Relaxed structures from a DFT study of these cases:
- a Si dangling bond (backed by three Si) with N in place of the Si near the interface of HfO2 on Si(001)
- a Si dangling bond (backed by three Si) near the interface of HfO2 on Si(001)

They can include metastable forms and reference structures, such as a clean host or a free molecule. Learned potentials proposed many of the starting structures, and made any amorphous part.

A periodic cell (H3Hf39NO90Si103, charge -2), relaxed in r2SCAN:
236
Lattice="10.8885 0 0 0 10.8885 0 -0.3885 -0.5417 31.6355" pbc="T T T"
O 6.56 9.625 0.005
O 1.392 9.377 0.144
O 1.229 4.174 0.275
Si 7.678 8.408 0.395
Si 0.197 10.479 0.392
Si 5.474 10.789 0.509
Si 2.424 3.075 0.55
Si 0.004 5.205 0.646
Si 5.871 4.973 0.722
Si 2.454 8.252 0.693
Si 7.5 3.188 0.768
Si 1.255 1.322 1.689
Si 9.379 9.48 1.715
Si 6.625 1.372 1.942
Si 4.016 4.1 1.927
Si 6.727 6.807 1.897
Si 3.987 9.541 1.888
Si 9.347 4.049 1.954
Si 1.184 6.769 1.959
Si 2.587 0.032 3.192
Si 8.086 -0.016 3.165
Si 10.762 2.616 3.174
Si 5.319 8.141 3.244
Si 10.68 8.16 3.224
Si 5.258 2.684 3.329
Si 2.625 5.449 3.27
Si 8.083 5.492 3.317
Si 9.409 1.315 4.592
Si 1.235 4.029 4.553
Si 6.665 4.089 4.615
Si 3.946 6.812 4.637
Si 1.199 9.539 4.55
Si 6.709 9.521 4.559
Si 3.907 1.329 4.657
Si 9.421 6.819 4.681
Si 5.326 -0.034 5.949
Si 8.039 2.699 5.945
Si 2.555 8.175 5.946
Si 10.744 -0.027 5.973
Si 2.562 2.708 5.989
Si 5.301 5.437 5.992
Si 10.796 5.408 5.957
Si 8.027 8.178 5.986
Si 1.204 1.342 7.336
Si 6.67 1.339 7.329
Si 9.407 4.061 7.305
Si 1.231 6.79 7.343
Si 6.67 6.807 7.335
Si 3.953 9.497 7.307
Si 3.934 4.069 7.356
Si 9.383 9.517 7.365
Si 2.582 -0.037 8.652
Si 8.013 -0.016 8.73
Si 5.303 2.692 8.705
Si 10.747 2.715 8.693
Si 2.593 5.446 8.727
Si 8.049 5.434 8.658
Si 5.3 8.146 8.701
Si 10.728 8.13 8.718
Si 3.907 1.309 10.038
Si 6.694 4.091 10.022
Si 1.244 9.493 10.036
Si 9.396 1.36 10.061
Si 1.204 4.085 10.071
Si 3.977 6.788 10.099
Si 9.354 6.768 10.097
Si 6.634 9.499 10.101
Si -0.106 -0.015 11.379
Si 5.222 -0.045 11.443
Si 2.555 2.677 11.388
Si 8.051 2.76 11.398
Si 5.359 5.409 11.443
Si 2.594 8.149 11.432
Si 10.745 5.44 11.468
Si 7.959 8.096 11.481
Si 6.615 1.408 12.653
Si 3.981 3.989 12.709
Si 9.447 9.464 12.687
Si 1.218 1.337 12.798
Si 1.273 6.775 12.808
Si 9.384 4.088 12.853
Si 3.871 9.497 12.886
Si 6.596 6.752 12.962
Si 7.995 -0.001 13.837
Si 5.312 2.69 14.148
Si 2.657 5.304 14.07
Si -0.027 8.236 14.127
Si 2.472 -0.023 14.246
Si -0.13 2.695 14.188
Si 8.089 5.432 14.314
Si 5.056 8.023 14.332
Si 6.683 9.52 15.165
Si 9.213 1.312 15.32
Si 3.999 1.268 15.548
Si 1.337 4.01 15.529
Si 9.673 6.788 15.528
Si 6.597 4.063 15.617
Si 1.325 9.401 15.704
Si 3.569 6.558 15.851
Si 8.194 8.318 16.428
Si 10.401 -0.279 16.5
Si 5.592 -0.035 16.736
N 2.131 6.845 16.691
Si 7.662 2.307 16.779
Si 0.718 5.921 16.753
Si 2.97 2.906 16.889
Si 5.098 5.194 17.127
O 9.204 9.517 17.191
O 7.056 7.636 17.349
O 6.633 1.112 17.352
O 4.096 3.917 17.68
O 10.584 0.472 17.993
H 8.367 2.857 17.966
O 5.044 9.879 17.978
O 0.177 5.52 18.244
O 2.394 2.283 18.307
O 5.755 5.753 18.54
Hf 5.972 8.008 18.974
Hf 9.224 10.246 19.234
Hf 0.97 1.382 19.405
O 7.691 9.023 19.407
O 3.869 7.886 19.519
O 1.647 10.28 19.529
Hf 3.65 9.976 19.645
O 10.593 2.868 19.748
O 8.078 0.906 19.847
O 8.608 6.191 19.815
O 4.31 1.049 19.932
Hf 10.155 4.897 19.865
O 5.954 3.011 20.014
Hf 3.918 3.158 20.08
O 10.098 8.763 20.256
O 2.456 4.543 20.442
Hf 6.813 4.974 20.375
O 8.499 3.805 20.552
O 5.44 9.717 20.615
Hf 6.239 0.884 20.734
O 6.514 7.143 20.709
O 10.467 0.395 20.756
O 2.057 1.954 21.042
O 4.789 5.069 20.994
Hf 3.299 6.601 21.051
Hf 8.381 7.855 21.116
Hf 9.192 2.055 21.294
Hf 0.832 9.58 21.427
O 0.317 5.271 21.503
O 1.483 7.643 21.548
O 2.925 10.075 21.609
O 7.551 9.94 21.89
O 7.31 1.964 22.125
O 4.011 2.897 22.181
Hf 1.646 3.788 22.221
O 4.383 7.645 22.266
O 6.871 4.963 22.438
O 9.102 6.348 22.398
O -0.252 2.817 22.528
O 5.242 0.503 22.621
Hf 3.203 0.901 22.662
Hf 5.651 9.094 22.695
O 10.115 8.723 22.796
O 3.003 5.423 22.888
Hf 0.125 6.755 22.955
Hf 4.993 4.52 23.146
O 7.369 7.97 23.221
O 1.005 -0.298 23.26
O 9.166 0.774 23.411
O 2.013 2.237 23.641
Hf 8.577 9.752 23.678
Hf 0.177 1.467 24.042
Hf 6.781 1.499 24.024
O 0.827 5.034 24.023
Hf 7.785 6.014 23.972
O 6.009 3.259 24.319
O 1.606 7.712 24.313
O 3.281 -0.246 24.436
O 6.609 10.37 24.446
O 5.673 5.988 24.477
O 4.924 8.571 24.711
O 9.899 6.655 24.811
Hf 2.589 5.964 24.892
O 3.63 4.209 25.059
O 8.504 4.422 25.173
Hf 1.628 9.584 25.176
O 0.2 2.848 25.502
O 5.092 1.375 25.555
O 7.953 1.517 25.746
Hf 10.468 4.793 25.722
O 8.812 9.607 25.675
O 0.713 0.403 25.77
O 7.602 7.025 25.83
Hf 4.796 10.29 25.806
Hf 5.623 7.249 26.067
Hf 4.315 2.983 26.407
O 1.37 5.612 26.496
O 3.614 6.793 26.467
Hf 9.373 7.767 26.528
O 0.309 8.714 26.679
O 3.05 9.45 26.7
Hf 7.74 3.295 26.801
O 5.878 4.19 26.866
O 6.185 9.196 27.019
Hf 7.968 -0.117 27.262
Hf 0.429 1.82 27.321
O 2.444 2.687 27.336
O 9.722 3.372 27.322
O 9.865 5.987 27.482
O 9.786 0.476 27.839
O 4.452 0.338 27.902
O 7.083 1.726 28.003
Hf 2.243 6.608 28.059
O 6.029 6.751 28.116
O 8.863 8.879 28.191
O 1.399 0.199 28.514
Hf 3.07 9.891 28.647
O 4.68 2.956 28.743
O 7.78 4.352 28.705
O 3.608 5.281 28.692
Hf -0.115 9.702 28.656
Hf 5.797 4.89 28.857
O 1.616 8.415 28.923
Hf 10.015 4.607 28.994
O 6.93 -0.427 29.132
O 0.462 2.948 29.078
Hf 5.598 1.167 29.25
Hf 2.436 3.598 29.158
O 1.132 5.334 29.156
Hf 6.376 8.501 29.163
O 4.418 8.605 29.345
O 7.495 7.391 30.494
O 10.222 10.206 30.507
O 2.747 2.411 30.728
O 4.622 0.164 30.789
O 5.389 4.843 30.791
H 7.321 2.277 30.934
O 9.767 5.089 30.908
H 2.709 7.022 31.173

A periodic cell (H3Hf39NO90Si103, charge -2), relaxed in r2SCAN:
236
Lattice="10.8885 0 0 0 10.8885 0 -0.3885 -0.5417 31.6355" pbc="T T T"
O 6.582 9.616 0
O 1.416 9.365 0.142
O 1.253 4.16 0.27
Si 7.697 8.393 0.385
Si 0.217 10.463 0.396
Si 2.443 3.055 0.546
Si 5.507 10.785 0.524
Si 0.025 5.186 0.649
Si 5.894 4.951 0.723
Si 2.478 8.239 0.687
Si 7.528 3.168 0.767
Si 1.281 1.302 1.692
Si 9.402 9.457 1.712
Si 4.04 4.074 1.925
Si 6.757 6.787 1.89
Si 4.015 9.522 1.886
Si 6.663 1.355 1.955
Si 9.374 4.025 1.957
Si 1.213 6.75 1.955
Si 2.614 0.007 3.193
Si 8.12 -0.039 3.171
Si 10.79 2.594 3.177
Si 5.351 8.119 3.238
Si 10.705 8.136 3.219
Si 5.284 2.662 3.331
Si 2.653 5.429 3.268
Si 8.109 5.471 3.315
Si 1.227 9.508 4.547
Si 9.444 1.289 4.596
Si 1.265 4.007 4.553
Si 6.694 4.065 4.614
Si 3.984 6.788 4.633
Si 6.738 9.496 4.558
Si 3.936 1.305 4.658
Si 9.449 6.795 4.677
Si 5.356 -0.06 5.948
Si 8.07 2.672 5.942
Si 2.591 8.145 5.94
Si 10.781 -0.055 5.974
Si 2.591 2.684 5.99
Si -0.066 5.386 5.954
Si 5.332 5.408 5.993
Si 8.057 8.152 5.982
Si 1.236 1.318 7.338
Si 6.705 1.309 7.327
Si 9.435 4.036 7.301
Si 1.279 6.749 7.338
Si 6.698 6.784 7.331
Si 3.969 9.484 7.305
Si 3.969 4.035 7.359
Si 9.421 9.485 7.36
Si 2.62 -0.038 8.67
Si 8.051 -0.049 8.723
Si 5.339 2.658 8.709
Si 10.773 2.685 8.693
Si 2.613 5.383 8.742
Si 8.081 5.41 8.652
Si -0.092 8.111 8.697
Si 5.305 8.116 8.681
Si 6.722 4.063 10.016
Si 9.452 6.725 10.046
Si 1.279 9.492 10.046
Si 3.952 1.294 10.078
Si 9.425 1.335 10.061
Si 1.247 3.991 10.111
Si 3.984 6.757 10.082
Si 6.651 9.464 10.059
Si 5.271 -0.085 11.448
Si -0.061 -0.004 11.403
Si 8.077 2.733 11.394
Si 5.353 5.369 11.412
Si 2.615 8.13 11.426
Si 8.023 8.052 11.351
Si 2.604 2.617 11.504
Si -0.09 5.383 11.461
Si 9.386 9.492 12.584
Si 6.612 1.419 12.66
Si 9.445 4.024 12.849
Si 3.958 4.061 12.803
Si 6.71 6.7 12.791
Si 1.29 6.757 12.796
Si 3.945 9.422 12.884
Si 1.273 1.232 12.958
Si 8.037 0.042 13.82
Si 10.68 8.135 13.954
Si 5.276 2.665 14.17
Si 8.027 5.324 14.219
Si 2.761 5.506 14.213
Si 5.309 7.975 14.162
Si -0.014 2.759 14.272
Si 2.529 10.621 14.404
Si 6.689 9.592 15.126
Si 9.346 1.274 15.304
Si 9.466 6.75 15.396
Si 3.95 1.269 15.606
Si 6.639 3.96 15.628
Si 1.373 4.257 15.633
Si 1.09 9.018 15.694
Si 3.996 6.832 15.766
Si 8.122 8.346 16.389
N 1.372 7.644 16.639
Si 10.399 10.51 16.554
Si 5.58 -0.02 16.746
Si 0.454 6.227 16.74
Si 7.758 2.228 16.758
Si 2.941 3.004 16.904
Si 5.186 5.199 17.064
O 9.146 9.492 17.208
O 6.704 1.059 17.338
O 7.011 7.647 17.32
O 4.09 4.007 17.644
H 8.45 2.79 17.947
O 10.579 0.42 18.012
O 5.037 9.9 17.992
O 0.096 5.668 18.238
O 2.388 2.362 18.33
O 5.792 5.748 18.513
Hf 5.93 7.996 18.942
Hf 9.175 10.248 19.254
Hf 0.96 1.405 19.403
O 7.644 9.02 19.403
O 3.841 7.9 19.527
O 1.644 10.303 19.522
O 10.58 2.895 19.718
Hf 3.643 9.992 19.664
O 8.577 6.204 19.829
O 8.049 0.92 19.856
O 4.282 1.073 19.935
Hf 10.137 4.927 19.851
O 5.928 3.022 20.015
Hf 3.889 3.186 20.081
O 10.054 8.784 20.288
O 2.423 4.572 20.441
Hf 6.788 4.987 20.36
O 8.481 3.821 20.529
O 5.416 9.746 20.641
Hf 6.208 0.915 20.743
O 6.469 7.148 20.692
O 10.45 0.421 20.751
O 2.026 1.973 21.042
O 4.762 5.085 20.981
Hf 3.278 6.626 21.063
Hf 8.324 7.862 21.119
Hf 9.171 2.08 21.281
Hf 0.809 9.604 21.429
O 0.283 5.295 21.5
O 1.46 7.667 21.551
O 2.903 10.095 21.616
O 7.539 9.95 21.894
O 7.299 1.988 22.128
O 3.977 2.922 22.174
Hf 1.619 3.813 22.221
O 4.362 7.666 22.279
O 6.85 4.982 22.433
O 9.079 6.379 22.409
O 10.61 2.836 22.522
O 5.221 0.541 22.63
Hf 3.175 0.923 22.668
Hf 5.627 9.121 22.707
O 10.12 8.754 22.834
O 2.983 5.441 22.89
Hf 0.102 6.779 22.958
Hf 4.973 4.538 23.142
O 7.338 7.982 23.22
O 1 -0.263 23.253
O 9.144 0.786 23.423
O 1.988 2.265 23.642
Hf 8.56 9.764 23.682
Hf 0.152 1.488 24.04
Hf 6.768 1.515 24.027
O 0.805 5.052 24.02
Hf 7.762 6.026 23.975
O 5.98 3.27 24.309
O 1.592 7.728 24.316
O 3.265 -0.222 24.442
O 6.583 10.385 24.444
O 5.652 6.001 24.479
O 4.9 8.585 24.721
O 9.88 6.668 24.817
Hf 2.57 5.977 24.894
O 3.611 4.224 25.061
O 8.483 4.432 25.175
Hf 1.61 9.601 25.172
O 0.181 2.864 25.503
O 5.084 1.391 25.574
Hf 10.448 4.808 25.724
O 8.781 9.618 25.682
O 0.688 0.418 25.765
O 7.934 1.53 25.754
O 7.581 7.035 25.832
Hf 4.781 10.306 25.813
Hf 5.603 7.262 26.072
Hf 4.299 3 26.411
O 1.352 5.62 26.497
O 3.596 6.8 26.475
Hf 9.352 7.779 26.53
O 0.286 8.733 26.674
O 3.031 9.458 26.694
Hf 7.726 3.306 26.811
O 5.867 4.205 26.866
O 6.165 9.207 27.025
Hf 7.951 -0.103 27.27
Hf 0.413 1.831 27.321
O 2.425 2.698 27.337
O 9.709 3.384 27.326
O 9.849 5.999 27.487
O 9.771 0.487 27.845
O 4.434 0.343 27.914
O 7.073 1.741 28.016
Hf 2.225 6.608 28.063
O 6.005 6.764 28.123
O 8.847 8.89 28.197
O 1.384 0.205 28.509
Hf 3.049 9.892 28.638
O 4.666 2.966 28.734
O 7.767 4.365 28.71
O 3.592 5.286 28.703
Hf -0.131 9.711 28.652
Hf 5.781 4.9 28.859
O 1.599 8.415 28.915
Hf 10 4.615 28.998
O 6.918 -0.416 29.134
O 0.447 2.951 29.083
Hf 2.421 3.598 29.163
O 1.115 5.335 29.16
Hf 6.365 8.512 29.171
Hf 5.584 1.177 29.258
O 4.408 8.632 29.363
O 7.499 7.382 30.48
O 10.232 10.195 30.515
O 2.753 2.39 30.716
O 4.658 0.189 30.824
O 5.393 4.825 30.795
H 7.348 2.254 30.935
O 9.772 5.074 30.921
H 2.728 7.012 31.162

A periodic cell (H3Hf39NO90Si103), relaxed in r2SCAN:
236
Lattice="10.8885 0 0 0 10.8885 0 -0.3885 -0.5417 31.6355" pbc="T T T"
O 1.327 9.326 0.159
O 1.188 4.127 0.276
Si 7.635 8.372 0.375
Si 0.164 10.462 0.399
Si 5.365 10.71 0.425
Si 2.408 3.057 0.536
Si 10.866 5.171 0.648
Si 7.447 3.162 0.738
Si 5.831 4.959 0.716
Si 2.394 8.2 0.687
Si 1.24 1.293 1.682
Si 9.327 9.458 1.692
Si 6.54 1.322 1.851
Si 9.304 4.008 1.929
Si 3.978 4.085 1.926
Si 6.696 6.779 1.895
Si 3.932 9.485 1.874
Si 1.141 6.725 1.969
Si 8.014 -0.043 3.116
Si 2.553 -0.011 3.183
Si 10.726 2.581 3.152
Si 5.279 8.104 3.232
Si 10.628 8.128 3.204
Si 5.218 2.637 3.289
Si 2.586 5.417 3.274
Si 8.049 5.45 3.301
Si 1.194 3.991 4.541
Si 1.158 9.491 4.531
Si 6.666 9.491 4.537
Si 3.878 1.29 4.636
Si 9.356 1.276 4.552
Si 6.628 4.038 4.585
Si 3.908 6.778 4.631
Si 9.385 6.78 4.663
Si 5.292 -0.069 5.935
Si 10.699 -0.07 5.936
Si 8.003 2.658 5.923
Si 10.76 5.373 5.944
Si 2.513 8.132 5.943
Si 2.526 2.666 5.965
Si 5.264 5.388 5.964
Si 7.987 8.141 5.957
Si 1.166 1.296 7.3
Si 6.641 1.299 7.316
Si 3.901 4.022 7.332
Si 9.371 4.022 7.281
Si 1.198 6.736 7.347
Si 6.631 6.765 7.3
Si 3.911 9.467 7.29
Si 9.35 9.472 7.335
Si 2.55 -0.059 8.636
Si 8.008 5.396 8.624
Si 7.991 -0.062 8.706
Si 5.272 2.657 8.687
Si 10.712 2.663 8.657
Si 2.558 5.369 8.726
Si 5.256 8.101 8.663
Si 10.696 8.098 8.7
Si 3.884 1.278 10.033
Si 9.369 1.324 10.039
Si 6.666 4.054 10.001
Si 1.21 9.476 10.015
Si 1.177 3.973 10.072
Si 3.943 6.74 10.064
Si 9.322 6.717 10.058
Si 6.6 9.45 10.052
Si 5.228 -0.072 11.407
Si -0.124 -0.026 11.376
Si 8.022 2.718 11.374
Si 5.323 5.369 11.414
Si 10.698 5.352 11.407
Si 7.914 8.046 11.426
Si 2.561 8.114 11.38
Si 2.533 2.59 11.453
Si 9.349 9.479 12.602
Si 6.593 1.39 12.653
Si 3.957 3.972 12.72
Si 1.22 6.713 12.697
Si 9.363 4.019 12.838
Si 3.88 9.446 12.81
Si 1.193 1.236 12.913
Si 6.585 6.695 12.918
Si 7.99 0.006 13.846
Si 10.688 8.104 13.932
Si 2.627 5.347 14.036
Si 5.274 2.655 14.147
Si -0.123 2.71 14.243
Si 2.534 -0.205 14.318
Si 8.023 5.339 14.277
Si 5.109 8.048 14.251
Si 6.664 9.552 15.18
Si 9.299 1.228 15.347
Si 9.531 6.773 15.45
Si 3.968 1.254 15.575
Si 6.549 4.028 15.631
Si 1.346 4.125 15.56
Si 1.227 9.001 15.558
Si 3.533 6.765 15.699
N 1.886 7.429 16.226
Si 8.126 8.317 16.453
Si 10.444 10.443 16.598
Si 0.623 6.133 16.653
Si 5.575 -0.019 16.768
Si 7.697 2.275 16.803
Si 2.927 2.928 16.887
Si 5.016 5.256 17.135
O 9.19 9.445 17.229
O 6.656 1.095 17.361
O 6.999 7.619 17.354
O 4.024 3.975 17.626
O 10.625 0.379 18.018
H 8.4 2.852 17.975
O 5.011 9.888 17.974
O 0.311 5.795 18.213
O 2.358 2.256 18.257
O 5.668 5.794 18.536
Hf 5.955 8.02 19.019
Hf 9.212 10.27 19.3
O 7.69 9.035 19.403
Hf 0.992 1.412 19.452
O 3.864 7.917 19.527
O 1.673 10.294 19.544
O 10.635 2.935 19.667
Hf 3.673 10.023 19.705
Hf 10.231 4.969 19.821
O 8.661 6.219 19.797
O 8.094 0.96 19.854
O 4.361 1.085 19.928
O 6.002 3.055 20.021
Hf 3.97 3.195 20.183
O 10.106 8.799 20.302
Hf 6.861 4.985 20.422
O 2.487 4.576 20.454
O 8.581 3.866 20.565
O 5.474 9.727 20.63
O 6.544 7.125 20.702
O 10.479 0.444 20.769
Hf 6.27 0.893 20.773
O 2.093 1.989 21.05
O 4.825 5.085 21.037
Hf 3.332 6.636 21.101
Hf 8.39 7.882 21.145
Hf 9.208 2.108 21.318
O 0.328 5.317 21.485
Hf 0.86 9.613 21.468
O 1.518 7.68 21.569
O 2.958 10.105 21.639
O 7.603 9.976 21.878
O 7.336 1.997 22.15
O 4.052 2.912 22.221
Hf 1.658 3.838 22.249
O 4.431 7.684 22.285
O 9.132 6.398 22.406
O -0.222 2.857 22.521
O 6.921 4.968 22.463
O 5.26 0.518 22.639
Hf 3.208 0.914 22.732
O 10.178 8.775 22.841
Hf 5.684 9.146 22.75
O 3.028 5.461 22.905
Hf 0.154 6.799 22.978
Hf 5.027 4.559 23.194
O 7.404 8.007 23.21
O 1.068 -0.213 23.252
O 9.2 0.814 23.424
O 2.034 2.301 23.656
Hf 8.615 9.794 23.705
O 0.852 5.072 24.026
Hf 7.837 6.045 24
Hf 0.2 1.511 24.065
Hf 6.813 1.525 24.068
O 1.638 7.76 24.33
O 6.018 3.282 24.358
O 6.663 10.392 24.438
O 3.307 -0.207 24.481
O 5.732 6.028 24.487
O 4.954 8.619 24.736
O 9.935 6.688 24.824
Hf 2.615 6.015 24.924
O 3.675 4.267 25.069
O 8.541 4.454 25.201
Hf 1.663 9.611 25.25
O 0.245 2.89 25.521
O 5.135 1.386 25.582
Hf 10.511 4.832 25.75
O 8.861 9.647 25.694
O 0.728 0.434 25.777
O 7.991 1.543 25.769
O 7.649 7.084 25.819
Hf 4.799 10.317 25.875
Hf 5.671 7.286 26.082
Hf 4.369 3.024 26.405
O 1.41 5.678 26.523
O 3.659 6.849 26.47
Hf 9.412 7.802 26.556
O 0.351 8.741 26.715
Hf 7.794 3.315 26.837
O 3.064 9.514 26.766
O 5.934 4.209 26.886
O 6.226 9.221 27.036
Hf 8.012 -0.106 27.304
Hf 0.477 1.852 27.345
O 2.501 2.721 27.336
O 9.775 3.409 27.343
O 9.893 6.019 27.496
O 4.501 0.35 27.927
O 9.824 0.519 27.86
O 7.106 1.729 28.026
Hf 2.331 6.683 28.099
O 6.115 6.752 28.096
O 8.9 8.92 28.206
O 1.439 0.241 28.536
O 7.825 4.353 28.732
O 3.673 5.308 28.671
Hf -0.065 9.742 28.681
O 4.73 2.971 28.759
Hf 3.129 9.948 28.781
Hf 5.854 4.909 28.875
Hf 10.085 4.647 29.009
O 1.648 8.479 28.981
O 0.526 2.995 29.084
O 6.938 -0.427 29.179
Hf 2.501 3.637 29.156
O 1.197 5.387 29.169
O 4.39 8.47 29.238
Hf 6.371 8.495 29.167
Hf 5.639 1.186 29.273
O 7.481 7.353 30.481
O 10.223 10.237 30.517
O 4.445 -0.013 30.652
O 2.774 2.432 30.733
O 5.364 4.857 30.796
H 7.271 2.28 30.894
O 9.775 5.107 30.914
H 2.652 6.978 31.164
O 6.094 9.019 31.578

A periodic cell (H3Hf39NO90Si103, charge +1, net moment 1 μB), relaxed in r2SCAN:
236
Lattice="10.8885 0 0 0 10.8885 0 -0.3885 -0.5417 31.6355" pbc="T T T"
O 1.331 9.33 0.162
O 1.187 4.127 0.284
Si 7.639 8.376 0.376
Si 0.166 10.464 0.396
Si 5.371 10.716 0.425
Si 2.409 3.059 0.532
Si 10.866 5.173 0.645
Si 7.452 3.165 0.735
Si 5.833 4.96 0.714
Si 2.399 8.203 0.681
Si 1.241 1.296 1.677
Si 9.331 9.461 1.692
Si 6.544 1.327 1.852
Si 9.305 4.011 1.928
Si 3.981 4.086 1.923
Si 6.698 6.781 1.893
Si 3.935 9.489 1.87
Si 1.144 6.728 1.963
Si 8.017 -0.04 3.115
Si 10.728 2.583 3.148
Si 2.553 -0.008 3.178
Si 5.28 8.107 3.228
Si 10.63 8.13 3.2
Si 5.22 2.641 3.288
Si 2.586 5.419 3.269
Si 8.049 5.453 3.3
Si 9.359 1.279 4.546
Si 1.194 3.993 4.533
Si 1.159 9.493 4.524
Si 6.667 9.493 4.531
Si 3.878 1.291 4.629
Si 6.629 4.041 4.582
Si 3.909 6.78 4.624
Si 9.387 6.783 4.657
Si 5.292 -0.067 5.932
Si 10.7 -0.068 5.934
Si 8.004 2.66 5.922
Si 10.76 5.374 5.94
Si 2.513 8.134 5.939
Si 2.527 2.668 5.961
Si 5.264 5.391 5.962
Si 7.987 8.143 5.954
Si 1.167 1.298 7.292
Si 6.642 1.299 7.308
Si 3.901 4.023 7.323
Si 9.372 4.023 7.275
Si 1.199 6.737 7.338
Si 6.632 6.767 7.293
Si 3.912 9.468 7.281
Si 9.351 9.474 7.328
Si 2.549 -0.058 8.635
Si 8.007 5.396 8.624
Si 7.991 -0.06 8.707
Si 5.272 2.659 8.686
Si 10.714 2.664 8.657
Si 2.557 5.37 8.725
Si 5.256 8.103 8.66
Si 10.697 8.098 8.699
Si 3.884 1.281 10.025
Si 9.371 1.325 10.032
Si 6.664 4.054 9.996
Si 1.209 9.476 10.008
Si 6.599 9.45 10.046
Si 1.178 3.974 10.067
Si 3.943 6.739 10.054
Si 9.323 6.719 10.051
Si 5.226 -0.071 11.411
Si -0.126 -0.026 11.376
Si 8.021 2.718 11.375
Si 5.319 5.37 11.415
Si 10.697 5.353 11.412
Si 7.912 8.047 11.43
Si 2.561 8.114 11.376
Si 2.533 2.589 11.459
Si 6.592 1.389 12.647
Si 9.349 9.476 12.598
Si 3.958 3.97 12.717
Si 1.224 6.712 12.69
Si 9.361 4.019 12.835
Si 3.878 9.445 12.803
Si 1.194 1.233 12.91
Si 6.585 6.695 12.914
Si 7.993 0.004 13.858
Si 10.69 8.106 13.936
Si 2.625 5.347 14.044
Si -0.13 2.705 14.244
Si 5.282 2.659 14.153
Si 2.536 -0.209 14.322
Si 8.015 5.335 14.284
Si 5.103 8.048 14.255
Si 6.651 9.555 15.172
Si 9.296 1.23 15.36
Si 9.524 6.772 15.437
Si 1.335 4.119 15.546
Si 3.971 1.255 15.555
Si 6.547 4.029 15.645
Si 1.227 9.002 15.565
Si 3.533 6.764 15.706
N 1.887 7.433 16.229
Si 8.118 8.32 16.472
Si 10.442 10.444 16.608
Si 0.626 6.142 16.665
Si 5.572 -0.017 16.782
Si 7.698 2.278 16.821
Si 2.918 2.924 16.887
Si 5.007 5.256 17.145
O 9.187 9.44 17.224
O 6.981 7.619 17.345
O 6.653 1.095 17.359
O 4.009 3.975 17.612
O 10.618 0.373 18.024
H 8.396 2.849 17.998
O 5.001 9.885 17.966
O 2.337 2.225 18.225
O 0.315 5.796 18.212
O 5.655 5.796 18.539
Hf 5.95 8.013 19.041
Hf 9.212 10.269 19.314
O 7.693 9.027 19.394
Hf 0.993 1.411 19.466
O 3.863 7.913 19.528
O 1.669 10.289 19.545
O 10.636 2.933 19.661
Hf 3.668 10.021 19.712
Hf 10.228 4.961 19.833
O 8.659 6.209 19.79
O 8.095 0.961 19.853
O 4.372 1.079 19.922
O 6.014 3.057 20.014
Hf 3.988 3.192 20.218
O 10.108 8.793 20.302
Hf 6.87 4.974 20.44
O 2.496 4.569 20.458
O 8.591 3.861 20.589
O 5.478 9.712 20.621
O 6.548 7.117 20.709
O 10.479 0.439 20.773
Hf 6.274 0.873 20.78
O 2.105 1.988 21.049
O 4.833 5.077 21.051
Hf 3.331 6.629 21.109
Hf 8.395 7.879 21.151
Hf 9.205 2.096 21.337
O 0.334 5.314 21.486
Hf 0.861 9.606 21.474
O 1.521 7.675 21.571
O 2.961 10.099 21.639
O 7.609 9.973 21.868
O 7.328 1.988 22.155
O 4.071 2.897 22.238
Hf 1.658 3.837 22.257
O 4.433 7.679 22.287
O 9.135 6.393 22.402
O -0.217 2.854 22.521
O 6.927 4.957 22.475
O 5.258 0.496 22.638
Hf 3.207 0.901 22.746
O 10.18 8.773 22.84
Hf 5.686 9.137 22.758
O 3.031 5.456 22.909
Hf 0.156 6.796 22.983
O 1.075 -0.212 23.25
Hf 5.032 4.557 23.211
O 7.412 8.008 23.209
O 9.207 0.814 23.411
O 2.037 2.299 23.658
Hf 8.618 9.796 23.707
O 0.853 5.068 24.026
Hf 7.844 6.045 24.005
Hf 0.204 1.509 24.07
Hf 6.808 1.523 24.077
O 1.637 7.757 24.331
O 6.025 3.284 24.38
O 6.671 10.388 24.438
O 3.306 -0.216 24.487
O 5.737 6.03 24.489
O 4.958 8.617 24.737
O 9.935 6.686 24.823
Hf 2.616 6.013 24.928
O 3.679 4.266 25.071
O 8.544 4.453 25.2
Hf 1.663 9.604 25.259
O 0.249 2.887 25.524
O 5.131 1.38 25.575
O 8.872 9.647 25.692
O 0.728 0.429 25.778
O 7.996 1.541 25.764
Hf 10.513 4.828 25.752
O 7.651 7.085 25.821
Hf 4.801 10.312 25.88
Hf 5.673 7.284 26.087
Hf 4.373 3.021 26.406
O 1.411 5.674 26.524
O 3.659 6.848 26.472
Hf 9.414 7.8 26.559
O 0.356 8.733 26.724
Hf 7.793 3.317 26.834
O 3.067 9.508 26.771
O 5.933 4.214 26.888
O 6.23 9.22 27.036
Hf 8.017 -0.105 27.302
Hf 0.479 1.85 27.348
O 2.503 2.722 27.335
O 9.774 3.406 27.343
O 9.894 6.016 27.495
O 4.501 0.35 27.925
O 9.827 0.517 27.862
O 7.104 1.729 28.017
Hf 2.326 6.681 28.1
O 6.117 6.754 28.099
O 8.9 8.919 28.206
O 1.44 0.239 28.539
O 7.825 4.351 28.732
O 3.672 5.312 28.674
Hf -0.062 9.741 28.682
O 4.73 2.973 28.758
Hf 3.131 9.946 28.784
Hf 5.854 4.911 28.874
Hf 10.083 4.644 29.008
O 1.653 8.478 28.988
O 0.527 2.995 29.085
O 6.943 -0.422 29.178
Hf 2.502 3.639 29.153
O 1.195 5.386 29.17
Hf 6.382 8.499 29.164
Hf 5.64 1.187 29.269
O 4.404 8.483 29.25
O 7.487 7.357 30.485
O 10.22 10.238 30.518
O 4.452 -0.002 30.658
O 2.776 2.436 30.733
O 5.362 4.859 30.797
H 7.283 2.277 30.896
O 9.771 5.107 30.915
H 2.661 6.983 31.162
O 6.102 9.026 31.588
